Relaxed structures: Fm-3m TaC(100) on P63/mmc WB2(0001)

5 cells of TaC(100) on 6 of WB2(0001), with [011] along [11-20]; the film is strained by −0.8% and −4.6% in the plane and +0.7% along its normal. The learned potential PET-MAD placed the film on the substrate, for up to three pairs of terminations. DFT then relaxed up to 6 Å on each side of the interface, with the rest of the substrate held and the rest of the film rigid, and the same atoms of each slab alone.

The interface (48 B, 30 C, 30 Ta and 24 W atoms), relaxed in r2SCAN+rVV10:
132
Lattice="3.0059 0 0 0 15.6189 0 0 0 40.32" pbc="T T F"
B 0.001 1.734 7.174
B 1.505 2.602 7.187
B 1.504 4.337 7.174
B 0.002 5.205 7.187
B 0.001 6.94 7.174
B 1.505 7.808 7.187
B 1.504 9.543 7.174
B 0.002 10.411 7.187
B 0.001 12.146 7.174
B 1.505 13.014 7.187
B 1.504 14.749 7.174
B 0.002 15.617 7.187
W 1.506 0.869 8.753
W 0.003 3.472 8.753
W 1.506 6.075 8.753
W 0.003 8.678 8.753
W 1.506 11.281 8.753
W 0.003 13.884 8.753
B 0 1.735 10.341
B 1.503 4.338 10.341
B 0 6.941 10.341
B 1.503 9.544 10.341
B 0 12.147 10.341
B 1.503 14.75 10.341
B 1.503 0.865 10.991
B 0 3.468 10.991
B 1.503 6.071 10.991
B 0 8.674 10.991
B 1.503 11.277 10.991
B 0 13.881 10.991
W 0 1.735 12.552
W 1.503 4.339 12.552
W 0 6.942 12.552
W 1.503 9.545 12.552
W 0 12.148 12.552
W 1.503 14.751 12.552
B 0 0 14.145
B 1.503 0.868 14.145
B 1.503 2.603 14.145
B 0 3.471 14.145
B 0 5.206 14.145
B 1.503 6.074 14.145
B 1.503 7.809 14.145
B 0 8.677 14.145
B 0 10.413 14.145
B 1.503 11.28 14.145
B 1.503 13.016 14.145
B 0 13.883 14.145
W 1.503 4.337 15.735
W 0 6.931 15.674
W 1.503 9.55 15.675
W 0 12.152 15.735
W 0 1.739 15.813
W 1.503 14.766 15.781
B 0 8.666 17.223
B 1.503 6.082 17.256
B 1.503 11.277 17.285
B 1.503 0.871 17.395
B 0 3.505 17.407
B 0 13.856 17.398
B 0 6.971 17.85
B 1.503 9.502 17.861
B 1.503 4.412 18.004
B 0 12.111 17.993
B 0 1.79 18.069
B 1.503 14.701 18.05
W 1.503 6.279 19.399
W 0 8.681 19.391
W 1.503 11.019 19.454
W 1.503 0.788 19.612
W 0 3.729 19.628
W 0 13.762 19.613
C 0 7.08 20.976
C 0 10.343 20.994
C 0 0.931 21.228
C 0 4.004 21.836
Ta 1.503 8.751 21.814
C 0 13.422 21.84
Ta 1.503 2.448 21.98
Ta 1.503 5.532 21.973
Ta 1.503 11.899 21.982
Ta 1.503 14.95 21.991
C 1.503 8.712 24.03
C 1.503 2.465 24.133
Ta 0 4.019 24.123
C 1.503 5.59 24.126
Ta 0 7.169 24.142
Ta 0 10.252 24.141
C 1.503 11.837 24.126
Ta 0 13.41 24.139
Ta 0 0.893 24.165
C 1.503 14.954 24.152
Ta 1.503 2.476 26.334
Ta 1.503 5.58 26.321
C 0 7.152 26.331
Ta 1.503 8.714 26.3
C 0 10.27 26.333
Ta 1.503 11.837 26.33
Ta 1.503 14.949 26.344
C 0 0.902 26.356
C 0 4.025 26.37
C 0 13.395 26.376
Ta 0 0.902 28.591
C 1.503 2.464 28.591
Ta 0 4.026 28.591
C 1.503 5.588 28.591
Ta 0 7.15 28.591
C 1.503 8.712 28.591
Ta 0 10.274 28.591
C 1.503 11.835 28.591
Ta 0 13.397 28.591
C 1.503 14.959 28.591
Ta 1.502 2.465 30.777
Ta 1.502 5.588 30.777
Ta 1.502 8.712 30.777
Ta 1.502 11.836 30.777
Ta 1.502 14.96 30.777
C 3.005 0.903 30.861
C 3.005 4.027 30.861
C 3.005 7.151 30.861
C 3.005 10.274 30.861
C 3.005 13.398 30.861
Ta 0.003 0.905 32.936
Ta 0.003 4.029 32.936
Ta 0.003 7.153 32.936
Ta 0.003 10.276 32.936
Ta 0.003 13.4 32.936
C 1.506 2.466 33.186
C 1.506 5.59 33.186
C 1.506 8.714 33.186
C 1.506 11.838 33.186
C 1.506 14.961 33.186

The strained slab of Fm-3m TaC(100) alone (30 C and 30 Ta atoms), relaxed in r2SCAN+rVV10:
60
Lattice="3.0059 0 0 0 15.6189 0 0 0 25.6" pbc="T T F"
C 3.001 0.867 7.094
C 3.001 3.99 7.094
C 3.001 7.114 7.094
C 3.001 10.238 7.094
C 3.001 13.362 7.094
Ta 1.498 2.429 7.327
Ta 1.498 5.552 7.327
Ta 1.498 8.676 7.327
Ta 1.498 11.8 7.327
Ta 1.498 14.924 7.327
C 1.497 2.429 9.406
C 1.497 5.552 9.406
C 1.497 8.676 9.406
C 1.497 11.8 9.406
C 1.497 14.924 9.406
Ta 3 0.867 9.489
Ta 3 3.99 9.489
Ta 3 7.114 9.489
Ta 3 10.238 9.489
Ta 3 13.362 9.489
Ta 1.497 2.43 11.625
Ta 1.497 5.554 11.625
Ta 1.497 8.678 11.624
Ta 1.497 11.801 11.625
Ta 1.497 14.925 11.625
C 3 0.868 11.712
C 3 3.992 11.712
C 3 7.116 11.712
C 3 10.239 11.712
C 3 13.363 11.712
Ta 3.001 0.867 13.922
C 1.498 2.429 13.922
Ta 3.001 3.991 13.922
C 1.498 5.553 13.922
Ta 3.001 7.114 13.922
C 1.498 8.676 13.922
Ta 3.001 10.238 13.922
C 1.498 11.8 13.922
Ta 3.001 13.362 13.922
C 1.498 14.924 13.922
Ta 1.497 2.429 16.109
Ta 1.497 5.553 16.109
Ta 1.497 8.677 16.109
Ta 1.497 11.801 16.109
Ta 1.497 14.924 16.109
C 2.999 0.868 16.192
C 2.999 3.992 16.192
C 2.999 7.115 16.192
C 2.999 10.239 16.192
C 2.999 13.363 16.192
Ta 3.004 0.87 18.268
Ta 3.004 3.994 18.268
Ta 3.004 7.117 18.268
Ta 3.004 10.241 18.268
Ta 3.004 13.365 18.268
C 1.5 2.431 18.518
C 1.5 5.555 18.518
C 1.5 8.678 18.518
C 1.5 11.802 18.518
C 1.5 14.926 18.518
